Relaxed structures from a DFT study of the reaction S (adatom) + Ge (top layer) → S (top layer) + Ge (adatom) (incorporation of an adatom) on clean Si(001)-2×1, with its top layer of Ge

They can include metastable forms, forms that only their symmetry keeps from distorting, and reference structures, such as a clean host or a free molecule. Many lattices were held, and may come from another functional. Learned potentials proposed many of the starting structures, and made any amorphous part.

A slab (16 Ge, 32 H, 1 S and 96 Si atoms), relaxed in r2SCAN+rVV10 with the first 64 atoms held:
145
Lattice="15.3748 0 0 0 15.3748 0 0 0 22.5" pbc="T T F"
H 1.922 0.789 6
H 5.766 0.789 6
H 9.609 0.789 6
H 13.453 0.789 6
H 1.922 3.055 6
H 5.766 3.055 6
H 9.609 3.055 6
H 13.453 3.055 6
H 1.922 4.633 6
H 5.766 4.633 6
H 9.609 4.633 6
H 13.453 4.633 6
H 1.922 6.899 6
H 5.766 6.899 6
H 9.609 6.899 6
H 13.453 6.899 6
H 1.922 8.476 6
H 5.766 8.476 6
H 9.609 8.476 6
H 13.453 8.476 6
H 1.922 10.742 6
H 5.766 10.742 6
H 9.609 10.742 6
H 13.453 10.742 6
H 1.922 12.32 6
H 5.766 12.32 6
H 9.609 12.32 6
H 13.453 12.32 6
H 1.922 14.586 6
H 5.766 14.586 6
H 9.609 14.586 6
H 13.453 14.586 6
Si 1.922 1.922 6.968
Si 5.766 1.922 6.968
Si 9.609 1.922 6.968
Si 13.453 1.922 6.968
Si 1.922 5.766 6.968
Si 5.766 5.766 6.968
Si 9.609 5.766 6.968
Si 13.453 5.766 6.968
Si 1.922 9.609 6.968
Si 5.766 9.609 6.968
Si 9.609 9.609 6.968
Si 13.453 9.609 6.968
Si 1.922 13.453 6.968
Si 5.766 13.453 6.968
Si 9.609 13.453 6.968
Si 13.453 13.453 6.968
Si 0 1.922 8.327
Si 3.844 1.922 8.327
Si 7.687 1.922 8.327
Si 11.531 1.922 8.327
Si 0 5.766 8.327
Si 3.844 5.766 8.327
Si 7.687 5.766 8.327
Si 11.531 5.766 8.327
Si 0 9.609 8.327
Si 3.844 9.609 8.327
Si 7.687 9.609 8.327
Si 11.531 9.609 8.327
Si 0 13.453 8.327
Si 3.844 13.453 8.327
Si 7.687 13.453 8.327
Si 11.531 13.453 8.327
Si 3.895 0 9.69
Si 7.67 0 9.688
Si 11.575 0 9.69
Si 15.358 0 9.689
Si 3.856 3.846 9.69
Si 7.654 3.847 9.693
Si 11.529 3.844 9.687
Si 15.343 3.838 9.673
Si 3.89 7.687 9.669
Si 7.663 7.687 9.672
Si 11.592 7.687 9.661
Si 15.355 7.687 9.666
Si 3.856 11.528 9.69
Si 7.654 11.527 9.693
Si 11.529 11.53 9.686
Si 15.342 11.537 9.673
Si 1.933 7.687 10.936
Si 9.641 7.686 10.911
Si 1.943 0.001 10.968
Si 9.624 0.001 10.974
Si 1.899 3.862 10.985
Si 9.59 3.875 11.012
Si 1.898 11.513 10.984
Si 9.591 11.499 11.011
Si 5.79 0.001 11.134
Si 13.471 0.001 11.127
Si 5.75 3.839 11.112
Si 13.441 3.811 11.075
Si 5.771 7.687 11.101
Si 13.478 7.687 11.097
Si 5.75 11.536 11.112
Si 13.441 11.565 11.075
Si 1.912 1.928 12.304
Si 9.596 1.926 12.316
Si 1.893 5.808 12.303
Si 9.606 5.843 12.318
Si 9.606 9.531 12.316
Si 1.892 9.567 12.302
Si 1.912 13.448 12.302
Si 9.596 13.448 12.314
Si 13.462 5.727 12.437
Si 13.462 9.648 12.436
Si 5.762 1.93 12.528
Si 13.438 1.924 12.518
Si 5.77 5.764 12.49
Si 5.769 9.61 12.488
Si 5.762 13.445 12.527
Si 13.438 13.452 12.518
Si 11.511 5.877 13.741
Si 11.51 9.499 13.738
Si 3.758 1.801 13.798
Si 11.442 1.801 13.807
Si 0.061 2.058 13.792
Si 7.753 2.088 13.817
Si 0.054 5.691 13.782
Si 7.768 5.842 13.77
Si 3.767 5.888 13.762
Si 3.766 9.487 13.76
Si 7.767 9.532 13.769
Si 0.053 9.684 13.781
Si 0.061 13.317 13.79
Si 7.753 13.289 13.815
Si 3.758 13.576 13.797
Si 11.441 13.578 13.805
Ge 0.922 0 14.607
Ge 2.875 3.849 14.601
Ge 10.561 3.861 14.593
Ge 2.873 11.527 14.596
Ge 10.56 11.517 14.587
Ge 8.602 0.001 14.65
S 7.798 7.688 14.976
Ge 1.043 7.689 15.144
Ge 14.128 7.689 15.183
Ge 3.308 0 15.402
Ge 11.004 0.002 15.421
Ge 0.49 3.878 15.385
Ge 8.188 3.979 15.359
Ge 3.578 7.688 15.433
Ge 11.572 7.689 15.414
Ge 8.188 11.397 15.356
Ge 0.491 11.498 15.384

A slab (16 Ge, 32 H, 1 S and 96 Si atoms), relaxed in r2SCAN+rVV10 with the first 64 atoms held:
145
Lattice="15.3748 0 0 0 15.3748 0 0 0 22.5" pbc="T T F"
H 1.922 0.789 6
H 5.766 0.789 6
H 9.609 0.789 6
H 13.453 0.789 6
H 1.922 3.055 6
H 5.766 3.055 6
H 9.609 3.055 6
H 13.453 3.055 6
H 1.922 4.633 6
H 5.766 4.633 6
H 9.609 4.633 6
H 13.453 4.633 6
H 1.922 6.899 6
H 5.766 6.899 6
H 9.609 6.899 6
H 13.453 6.899 6
H 1.922 8.476 6
H 5.766 8.476 6
H 9.609 8.476 6
H 13.453 8.476 6
H 1.922 10.742 6
H 5.766 10.742 6
H 9.609 10.742 6
H 13.453 10.742 6
H 1.922 12.32 6
H 5.766 12.32 6
H 9.609 12.32 6
H 13.453 12.32 6
H 1.922 14.586 6
H 5.766 14.586 6
H 9.609 14.586 6
H 13.453 14.586 6
Si 1.922 1.922 6.968
Si 5.766 1.922 6.968
Si 9.609 1.922 6.968
Si 13.453 1.922 6.968
Si 1.922 5.766 6.968
Si 5.766 5.766 6.968
Si 9.609 5.766 6.968
Si 13.453 5.766 6.968
Si 1.922 9.609 6.968
Si 5.766 9.609 6.968
Si 9.609 9.609 6.968
Si 13.453 9.609 6.968
Si 1.922 13.453 6.968
Si 5.766 13.453 6.968
Si 9.609 13.453 6.968
Si 13.453 13.453 6.968
Si 0 1.922 8.327
Si 3.844 1.922 8.327
Si 7.687 1.922 8.327
Si 11.531 1.922 8.327
Si 0 5.766 8.327
Si 3.844 5.766 8.327
Si 7.687 5.766 8.327
Si 11.531 5.766 8.327
Si 0 9.609 8.327
Si 3.844 9.609 8.327
Si 7.687 9.609 8.327
Si 11.531 9.609 8.327
Si 0 13.453 8.327
Si 3.844 13.453 8.327
Si 7.687 13.453 8.327
Si 11.531 13.453 8.327
Si 0.002 0.01 9.666
Si 3.896 0.002 9.68
Si 7.674 0.002 9.683
Si 11.568 0 9.682
Si 3.864 3.847 9.687
Si 7.653 3.839 9.695
Si 11.546 3.839 9.686
Si 15.322 3.844 9.686
Si 3.877 7.686 9.673
Si 7.671 7.688 9.679
Si 11.585 7.689 9.674
Si 15.349 7.692 9.692
Si 3.856 11.525 9.681
Si 7.64 11.529 9.685
Si 11.539 11.534 9.679
Si 15.329 11.523 9.673
Si 9.638 7.704 10.942
Si 1.948 0 10.959
Si 1.901 3.847 10.96
Si 9.602 3.83 10.992
Si 1.936 7.69 10.964
Si 1.896 11.525 10.958
Si 9.587 11.511 10.972
Si 9.621 15.354 10.979
Si 5.789 -0.001 11.115
Si 13.49 0.029 11.069
Si 5.755 3.852 11.126
Si 13.423 3.855 11.126
Si 5.769 7.684 11.091
Si 13.458 7.71 11.131
Si 5.741 11.513 11.113
Si 13.433 11.507 11.091
Si 1.927 1.923 12.29
Si 9.628 1.888 12.336
Si 1.917 5.767 12.296
Si 9.615 5.79 12.266
Si 1.908 9.611 12.304
Si 9.633 9.599 12.298
Si 1.907 13.449 12.287
Si 9.544 13.428 12.311
Si 13.494 13.47 12.397
Si 5.763 1.925 12.511
Si 13.468 1.92 12.511
Si 5.767 5.788 12.515
Si 13.437 5.786 12.515
Si 5.76 9.579 12.503
Si 5.729 13.44 12.489
Si 13.395 9.623 12.552
Si 11.493 13.518 13.593
Si 7.814 5.773 13.731
Si 7.797 9.611 13.716
Si 3.768 1.792 13.787
Si 11.496 1.822 13.835
Si 0.083 2.057 13.782
Si 7.752 2.068 13.8
Si 0.065 5.649 13.782
Si 3.767 5.899 13.788
Si 11.428 5.936 13.78
Si 3.765 9.476 13.787
Si 0.045 9.747 13.784
Si 7.689 13.214 13.788
Si 0.045 13.331 13.764
Si 3.748 13.571 13.773
Si 11.385 9.593 13.861
Ge 2.91 3.846 14.594
Ge 10.579 3.883 14.6
Ge 0.918 7.702 14.598
Ge 2.892 11.523 14.596
Ge 8.461 15.309 14.614
Ge 0.919 15.37 14.586
S 8.161 7.69 14.872
Ge 10.639 11.591 15.037
Ge 10.886 15.294 15.221
Ge 0.524 3.852 15.394
Ge 8.201 3.944 15.362
Ge 3.303 7.689 15.399
Ge 10.716 7.719 15.383
Ge 8.113 11.4 15.381
Ge 0.49 11.547 15.387
Ge 3.307 15.365 15.391
Ge 12.243 13.232 15.948

A slab (16 Ge, 32 H, 1 S and 96 Si atoms), relaxed in r2SCAN+rVV10 with the first 64 atoms held:
145
Lattice="15.3748 0 0 0 15.3748 0 0 0 22.5" pbc="T T F"
H 1.922 0.789 6
H 5.766 0.789 6
H 9.609 0.789 6
H 13.453 0.789 6
H 1.922 3.055 6
H 5.766 3.055 6
H 9.609 3.055 6
H 13.453 3.055 6
H 1.922 4.633 6
H 5.766 4.633 6
H 9.609 4.633 6
H 13.453 4.633 6
H 1.922 6.899 6
H 5.766 6.899 6
H 9.609 6.899 6
H 13.453 6.899 6
H 1.922 8.476 6
H 5.766 8.476 6
H 9.609 8.476 6
H 13.453 8.476 6
H 1.922 10.742 6
H 5.766 10.742 6
H 9.609 10.742 6
H 13.453 10.742 6
H 1.922 12.32 6
H 5.766 12.32 6
H 9.609 12.32 6
H 13.453 12.32 6
H 1.922 14.586 6
H 5.766 14.586 6
H 9.609 14.586 6
H 13.453 14.586 6
Si 1.922 1.922 6.968
Si 5.766 1.922 6.968
Si 9.609 1.922 6.968
Si 13.453 1.922 6.968
Si 1.922 5.766 6.968
Si 5.766 5.766 6.968
Si 9.609 5.766 6.968
Si 13.453 5.766 6.968
Si 1.922 9.609 6.968
Si 5.766 9.609 6.968
Si 9.609 9.609 6.968
Si 13.453 9.609 6.968
Si 1.922 13.453 6.968
Si 5.766 13.453 6.968
Si 9.609 13.453 6.968
Si 13.453 13.453 6.968
Si 0 1.922 8.327
Si 3.844 1.922 8.327
Si 7.687 1.922 8.327
Si 11.531 1.922 8.327
Si 0 5.766 8.327
Si 3.844 5.766 8.327
Si 7.687 5.766 8.327
Si 11.531 5.766 8.327
Si 0 9.609 8.327
Si 3.844 9.609 8.327
Si 7.687 9.609 8.327
Si 11.531 9.609 8.327
Si 0 13.453 8.327
Si 3.844 13.453 8.327
Si 7.687 13.453 8.327
Si 11.531 13.453 8.327
Si 3.891 0.001 9.694
Si 7.665 0.004 9.697
Si 15.364 0 9.693
Si 3.857 3.847 9.688
Si 7.65 3.837 9.675
Si 11.539 3.838 9.676
Si 15.316 3.843 9.685
Si 3.875 7.688 9.669
Si 7.683 7.696 9.653
Si 11.592 7.689 9.661
Si 15.358 7.69 9.678
Si 3.866 11.525 9.692
Si 7.645 11.53 9.688
Si 11.549 11.534 9.681
Si 15.334 11.525 9.695
Si 11.573 15.373 9.687
Si 9.641 7.689 10.914
Si 1.947 0.008 10.985
Si 9.626 0.002 10.978
Si 1.891 3.82 10.965
Si 9.59 3.837 10.966
Si 1.934 7.666 10.965
Si 5.791 7.718 11.049
Si 1.913 11.514 10.985
Si 9.597 11.537 10.968
Si 5.78 0.023 11.146
Si 5.764 3.831 11.101
Si 13.411 3.833 11.112
Si 13.47 7.688 11.102
Si 5.754 11.536 11.134
Si 13.427 11.531 11.122
Si 13.469 15.37 11.119
Si 9.595 5.788 12.247
Si 1.946 1.927 12.33
Si 9.599 1.926 12.321
Si 1.852 5.744 12.292
Si 1.945 9.57 12.321
Si 9.621 9.588 12.25
Si 1.926 13.445 12.308
Si 9.607 13.453 12.315
Si 5.807 5.808 12.4
Si 13.441 1.913 12.514
Si 13.392 5.769 12.483
Si 5.789 9.586 12.509
Si 13.435 9.599 12.506
Si 5.77 13.46 12.529
Si 13.449 13.45 12.524
Si 5.734 1.951 12.562
Si 3.798 5.842 13.581
Si 7.787 5.77 13.707
Si 7.827 9.615 13.721
Si 11.452 1.793 13.812
Si 0.067 2.042 13.775
Si 7.746 2.093 13.813
Si 15.368 5.576 13.765
Si 11.396 5.892 13.762
Si 3.81 9.508 13.819
Si 11.423 9.472 13.775
Si 0.067 9.724 13.78
Si 0.078 13.324 13.793
Si 7.762 13.302 13.81
Si 3.775 13.614 13.804
Si 11.454 13.581 13.812
Si 3.731 1.925 13.861
Ge 0.947 0.004 14.598
Ge 8.61 0.014 14.649
Ge 10.553 3.842 14.591
Ge 0.796 7.627 14.588
Ge 10.572 11.526 14.589
Ge 2.912 11.566 14.63
S 8.153 7.688 14.856
Ge 2.984 3.92 15.049
Ge 3.214 7.613 15.228
Ge 3.32 0.045 15.402
Ge 11.005 0.001 15.419
Ge 0.455 3.833 15.394
Ge 8.162 3.973 15.367
Ge 10.701 7.679 15.363
Ge 8.196 11.424 15.369
Ge 0.521 11.519 15.399
Ge 4.61 5.554 15.918

A slab (16 Ge, 32 H, 1 S and 96 Si atoms), relaxed in r2SCAN+rVV10 with the first 64 atoms held:
145
Lattice="15.3748 0 0 0 15.3748 0 0 0 22.5" pbc="T T F"
H 1.922 0.789 6
H 5.766 0.789 6
H 9.609 0.789 6
H 13.453 0.789 6
H 1.922 3.055 6
H 5.766 3.055 6
H 9.609 3.055 6
H 13.453 3.055 6
H 1.922 4.633 6
H 5.766 4.633 6
H 9.609 4.633 6
H 13.453 4.633 6
H 1.922 6.899 6
H 5.766 6.899 6
H 9.609 6.899 6
H 13.453 6.899 6
H 1.922 8.476 6
H 5.766 8.476 6
H 9.609 8.476 6
H 13.453 8.476 6
H 1.922 10.742 6
H 5.766 10.742 6
H 9.609 10.742 6
H 13.453 10.742 6
H 1.922 12.32 6
H 5.766 12.32 6
H 9.609 12.32 6
H 13.453 12.32 6
H 1.922 14.586 6
H 5.766 14.586 6
H 9.609 14.586 6
H 13.453 14.586 6
Si 1.922 1.922 6.968
Si 5.766 1.922 6.968
Si 9.609 1.922 6.968
Si 13.453 1.922 6.968
Si 1.922 5.766 6.968
Si 5.766 5.766 6.968
Si 9.609 5.766 6.968
Si 13.453 5.766 6.968
Si 1.922 9.609 6.968
Si 5.766 9.609 6.968
Si 9.609 9.609 6.968
Si 13.453 9.609 6.968
Si 1.922 13.453 6.968
Si 5.766 13.453 6.968
Si 9.609 13.453 6.968
Si 13.453 13.453 6.968
Si 0 1.922 8.327
Si 3.844 1.922 8.327
Si 7.687 1.922 8.327
Si 11.531 1.922 8.327
Si 0 5.766 8.327
Si 3.844 5.766 8.327
Si 7.687 5.766 8.327
Si 11.531 5.766 8.327
Si 0 9.609 8.327
Si 3.844 9.609 8.327
Si 7.687 9.609 8.327
Si 11.531 9.609 8.327
Si 0 13.453 8.327
Si 3.844 13.453 8.327
Si 7.687 13.453 8.327
Si 11.531 13.453 8.327
Si 7.675 0 9.685
Si 11.576 0 9.69
Si 3.855 3.847 9.698
Si 7.646 3.843 9.686
Si 11.557 3.845 9.692
Si 15.329 3.845 9.695
Si 3.888 7.686 9.674
Si 7.671 7.684 9.664
Si 11.585 7.68 9.652
Si 15.368 7.688 9.681
Si 3.867 11.531 9.686
Si 7.645 11.532 9.682
Si 11.528 11.543 9.664
Si 15.333 11.531 9.68
Si 3.887 15.369 9.696
Si 15.356 15.372 9.689
Si 9.64 7.683 10.91
Si 9.627 0.002 10.976
Si 9.597 3.842 10.969
Si 1.896 3.854 10.992
Si 1.949 7.662 10.968
Si 1.909 11.509 10.966
Si 9.59 11.535 10.967
Si 1.931 15.361 10.984
Si 5.793 0.002 11.125
Si 13.473 0.012 11.13
Si 5.755 3.845 11.125
Si 13.438 3.868 11.146
Si 5.786 7.674 11.087
Si 13.463 7.666 11.079
Si 5.759 11.524 11.121
Si 13.409 11.56 11.072
Si 9.627 9.583 12.245
Si 1.915 1.913 12.313
Si 9.606 1.925 12.316
Si 1.888 5.773 12.341
Si 9.617 5.79 12.256
Si 1.98 9.587 12.296
Si 1.893 13.416 12.317
Si 9.597 13.452 12.313
Si 13.386 9.618 12.389
Si 5.766 1.924 12.525
Si 13.444 1.934 12.531
Si 5.764 5.779 12.51
Si 5.802 9.577 12.488
Si 5.773 13.448 12.515
Si 13.418 13.452 12.517
Si 13.467 5.802 12.554
Si 0.024 9.668 13.57
Si 7.815 5.769 13.718
Si 7.834 9.602 13.713
Si 3.764 1.792 13.797
Si 11.449 1.805 13.816
Si 0.064 2.083 13.81
Si 7.756 2.084 13.809
Si 3.769 5.894 13.787
Si 11.427 5.917 13.774
Si 3.833 9.4 13.781
Si 11.445 9.484 13.753
Si 7.756 13.292 13.813
Si 0.029 13.368 13.813
Si 3.766 13.569 13.779
Si 11.437 13.593 13.815
Si 0.092 5.773 13.864
Ge 0.934 0.042 14.646
Ge 8.608 0.003 14.648
Ge 2.897 3.85 14.599
Ge 10.572 3.865 14.589
Ge 3.051 11.467 14.582
Ge 10.58 11.526 14.581
S 8.176 7.688 14.863
Ge 0.831 7.767 15.06
Ge 0.626 11.456 15.2
Ge 11.003 0.011 15.427
Ge 0.523 3.893 15.398
Ge 8.196 3.961 15.363
Ge 3.36 7.671 15.422
Ge 10.742 7.713 15.365
Ge 8.202 11.409 15.362
Ge 3.328 15.361 15.407
Ge 14.607 9.434 15.917

A slab (16 Ge, 32 H, 1 S and 96 Si atoms), relaxed in r2SCAN+rVV10 with the first 64 atoms held:
145
Lattice="15.3748 0 0 0 15.3748 0 0 0 22.5" pbc="T T F"
H 1.922 0.789 6
H 5.766 0.789 6
H 9.609 0.789 6
H 13.453 0.789 6
H 1.922 3.055 6
H 5.766 3.055 6
H 9.609 3.055 6
H 13.453 3.055 6
H 1.922 4.633 6
H 5.766 4.633 6
H 9.609 4.633 6
H 13.453 4.633 6
H 1.922 6.899 6
H 5.766 6.899 6
H 9.609 6.899 6
H 13.453 6.899 6
H 1.922 8.476 6
H 5.766 8.476 6
H 9.609 8.476 6
H 13.453 8.476 6
H 1.922 10.742 6
H 5.766 10.742 6
H 9.609 10.742 6
H 13.453 10.742 6
H 1.922 12.32 6
H 5.766 12.32 6
H 9.609 12.32 6
H 13.453 12.32 6
H 1.922 14.586 6
H 5.766 14.586 6
H 9.609 14.586 6
H 13.453 14.586 6
Si 1.922 1.922 6.968
Si 5.766 1.922 6.968
Si 9.609 1.922 6.968
Si 13.453 1.922 6.968
Si 1.922 5.766 6.968
Si 5.766 5.766 6.968
Si 9.609 5.766 6.968
Si 13.453 5.766 6.968
Si 1.922 9.609 6.968
Si 5.766 9.609 6.968
Si 9.609 9.609 6.968
Si 13.453 9.609 6.968
Si 1.922 13.453 6.968
Si 5.766 13.453 6.968
Si 9.609 13.453 6.968
Si 13.453 13.453 6.968
Si 0 1.922 8.327
Si 3.844 1.922 8.327
Si 7.687 1.922 8.327
Si 11.531 1.922 8.327
Si 0 5.766 8.327
Si 3.844 5.766 8.327
Si 7.687 5.766 8.327
Si 11.531 5.766 8.327
Si 0 9.609 8.327
Si 3.844 9.609 8.327
Si 7.687 9.609 8.327
Si 11.531 9.609 8.327
Si 0 13.453 8.327
Si 3.844 13.453 8.327
Si 7.687 13.453 8.327
Si 11.531 13.453 8.327
Si 3.892 0.001 9.684
Si 7.682 -0.001 9.695
Si 3.863 3.846 9.689
Si 7.644 3.846 9.689
Si 11.544 3.843 9.682
Si 15.318 3.846 9.689
Si 0 7.679 9.667
Si 3.883 7.685 9.67
Si 7.664 7.687 9.67
Si 11.582 7.687 9.663
Si 3.866 11.529 9.686
Si 7.644 11.532 9.686
Si 11.542 11.535 9.677
Si 15.338 11.539 9.67
Si 11.567 15.373 9.697
Si 15.345 15.371 9.696
Si 9.631 7.708 10.925
Si 1.898 3.841 10.961
Si 9.597 3.84 10.973
Si 1.944 7.686 10.961
Si 1.904 11.535 10.957
Si 9.592 11.554 10.97
Si 1.94 15.373 10.96
Si 9.63 15.358 11.007
Si 5.79 0.002 11.118
Si 5.754 3.848 11.133
Si 13.414 3.84 11.13
Si 5.771 7.687 11.09
Si 13.486 7.671 11.069
Si 5.753 11.529 11.125
Si 13.442 11.56 11.082
Si 13.453 15.359 11.146
Si 1.917 1.92 12.295
Si 9.6 1.927 12.326
Si 1.916 5.763 12.294
Si 9.599 5.799 12.251
Si 1.915 9.612 12.288
Si 9.565 9.614 12.256
Si 1.917 13.452 12.297
Si 13.498 9.607 12.393
Si 9.629 13.436 12.358
Si 5.768 1.922 12.523
Si 13.436 1.918 12.532
Si 5.759 5.792 12.513
Si 13.45 5.785 12.512
Si 5.754 9.583 12.501
Si 5.77 13.456 12.514
Si 13.415 13.43 12.557
Si 11.489 9.561 13.582
Si 7.805 5.76 13.733
Si 7.781 9.63 13.733
Si 3.765 1.794 13.785
Si 11.446 1.764 13.831
Si 0.07 2.04 13.787
Si 7.755 2.059 13.816
Si 0.066 5.632 13.787
Si 11.416 5.823 13.768
Si 3.761 5.902 13.792
Si 3.76 9.48 13.78
Si 0.052 9.733 13.761
Si 0.064 13.314 13.784
Si 7.747 13.273 13.805
Si 3.769 13.582 13.782
Si 11.423 13.458 13.885
Ge 2.907 3.845 14.597
Ge 0.91 7.69 14.588
Ge 2.904 11.532 14.594
Ge 8.616 15.345 14.647
Ge 0.928 15.362 14.6
Ge 10.523 3.793 14.652
S 8.172 7.688 14.874
Ge 10.64 11.445 15.015
Ge 10.73 7.749 15.112
Ge 0.522 3.837 15.398
Ge 8.139 3.943 15.383
Ge 3.296 7.696 15.399
Ge 8.128 11.409 15.39
Ge 0.507 11.515 15.387
Ge 11 15.33 15.42
Ge 3.313 15.373 15.396
Ge 12.035 9.68 16.033

A slab (16 Ge, 32 H, 1 S and 96 Si atoms), relaxed in r2SCAN+rVV10 with the first 64 atoms held:
145
Lattice="15.3748 0 0 0 15.3748 0 0 0 22.5" pbc="T T F"
H 1.922 0.789 6
H 5.766 0.789 6
H 9.609 0.789 6
H 13.453 0.789 6
H 1.922 3.055 6
H 5.766 3.055 6
H 9.609 3.055 6
H 13.453 3.055 6
H 1.922 4.633 6
H 5.766 4.633 6
H 9.609 4.633 6
H 13.453 4.633 6
H 1.922 6.899 6
H 5.766 6.899 6
H 9.609 6.899 6
H 13.453 6.899 6
H 1.922 8.476 6
H 5.766 8.476 6
H 9.609 8.476 6
H 13.453 8.476 6
H 1.922 10.742 6
H 5.766 10.742 6
H 9.609 10.742 6
H 13.453 10.742 6
H 1.922 12.32 6
H 5.766 12.32 6
H 9.609 12.32 6
H 13.453 12.32 6
H 1.922 14.586 6
H 5.766 14.586 6
H 9.609 14.586 6
H 13.453 14.586 6
Si 1.922 1.922 6.968
Si 5.766 1.922 6.968
Si 9.609 1.922 6.968
Si 13.453 1.922 6.968
Si 1.922 5.766 6.968
Si 5.766 5.766 6.968
Si 9.609 5.766 6.968
Si 13.453 5.766 6.968
Si 1.922 9.609 6.968
Si 5.766 9.609 6.968
Si 9.609 9.609 6.968
Si 13.453 9.609 6.968
Si 1.922 13.453 6.968
Si 5.766 13.453 6.968
Si 9.609 13.453 6.968
Si 13.453 13.453 6.968
Si 0 1.922 8.327
Si 3.844 1.922 8.327
Si 7.687 1.922 8.327
Si 11.531 1.922 8.327
Si 0 5.766 8.327
Si 3.844 5.766 8.327
Si 7.687 5.766 8.327
Si 11.531 5.766 8.327
Si 0 9.609 8.327
Si 3.844 9.609 8.327
Si 7.687 9.609 8.327
Si 11.531 9.609 8.327
Si 0 13.453 8.327
Si 3.844 13.453 8.327
Si 7.687 13.453 8.327
Si 11.531 13.453 8.327
Si 3.89 0.007 9.674
Si 7.683 -0.001 9.685
Si 11.579 0.001 9.687
Si 15.362 0.003 9.679
Si 3.875 3.842 9.698
Si 7.651 3.843 9.694
Si 11.538 3.84 9.69
Si 15.325 3.846 9.684
Si 3.885 7.688 9.677
Si 7.666 7.691 9.676
Si 11.58 7.694 9.677
Si 15.359 7.688 9.681
Si 3.846 11.519 9.669
Si 7.653 11.53 9.682
Si 11.548 11.531 9.678
Si 15.323 11.529 9.68
Si 9.625 7.708 10.947
Si 1.945 0.004 10.955
Si 9.636 0.025 10.982
Si 1.903 3.842 10.96
Si 9.591 3.83 10.995
Si 1.94 7.685 10.959
Si 1.897 11.53 10.958
Si 9.603 11.556 10.974
Si 5.784 0.018 11.095
Si 13.481 0.013 11.111
Si 5.77 3.825 11.148
Si 13.426 3.85 11.118
Si 5.778 7.675 11.105
Si 13.472 7.687 11.11
Si 5.737 11.494 11.078
Si 13.428 11.532 11.113
Si 1.924 1.92 12.297
Si 1.918 5.764 12.294
Si 9.606 5.795 12.265
Si 1.912 9.608 12.292
Si 9.595 9.631 12.29
Si 1.931 13.456 12.284
Si 9.667 13.475 12.311
Si 9.579 1.916 12.357
Si 5.721 13.428 12.403
Si 13.442 1.932 12.514
Si 5.767 5.773 12.52
Si 13.43 5.778 12.513
Si 5.741 9.586 12.511
Si 13.443 9.604 12.503
Si 13.478 13.46 12.493
Si 5.803 1.899 12.56
Si 7.72 13.34 13.6
Si 7.809 5.734 13.736
Si 3.779 1.78 13.783
Si 11.457 1.793 13.807
Si 0.07 2.05 13.781
Si 0.061 5.639 13.777
Si 3.765 5.886 13.787
Si 11.415 5.906 13.779
Si 3.754 9.465 13.79
Si 11.432 9.484 13.776
Si 7.77 9.588 13.754
Si 0.064 9.738 13.783
Si 0.089 13.333 13.771
Si 3.79 13.571 13.763
Si 11.513 13.648 13.799
Si 7.79 1.951 13.89
Ge 0.947 0.005 14.593
Ge 2.912 3.829 14.594
Ge 10.563 3.845 14.584
Ge 0.924 7.686 14.592
Ge 2.922 11.53 14.585
Ge 10.706 11.58 14.579
S 8.161 7.68 14.887
Ge 8.536 15.295 15.103
Ge 8.291 11.514 15.212
Ge 11.07 0.011 15.438
Ge 0.526 3.844 15.388
Ge 8.202 3.918 15.366
Ge 3.306 7.676 15.403
Ge 10.715 7.698 15.374
Ge 0.533 11.539 15.387
Ge 3.345 15.354 15.387
Ge 6.931 13.614 15.951
